Relaxed structures from a DFT study of the gas-phase protolysis IrCl3 + HI → IrCl2I + HCl

They can include metastable forms and fragments. Learned potentials proposed many of the starting structures.

A free molecule (2 Cl, 1 I and 1 Ir atoms, triplet), relaxed in ωB97X-D3(BJ):
4
pbc="F F F"
Ir -0.294 0.135 -0.218
Cl -0.74 2.038 0.755
Cl -0.542 -1.455 -1.692
I 1.577 -0.718 1.155

A free molecule (2 Cl, 1 I and 1 Ir atoms, singlet), relaxed in ωB97X-D3(BJ):
4
pbc="F F F"
Ir -0.222 -0.228 0.208
Cl 1.019 -0.628 1.959
Cl -2.02 -0.375 -1.02
I 1.224 1.231 -1.147

The products' complex (3 Cl, 1 H, 1 I and 1 Ir atoms, triplet), relaxed in ωB97X-D3(BJ):
6
pbc="F F F"
Ir 0.375 0.205 -0.257
Cl 0.723 -0.551 -2.343
Cl -0.123 0.848 1.857
Cl -1.49 -1.35 -0.018
I 2.25 1.792 -0.429
H -1.735 -0.944 1.191

The reactants' complex (3 Cl, 1 H, 1 I and 1 Ir atoms, triplet), relaxed in ωB97X-D3(BJ):
6
pbc="F F F"
Ir 0.044 0.608 -0.048
Cl 1.016 2.582 -0.205
Cl -2.014 1.545 -0.102
Cl 2.044 -0.43 0.008
I -1.193 -1.669 0.145
H 0.103 -2.636 0.203
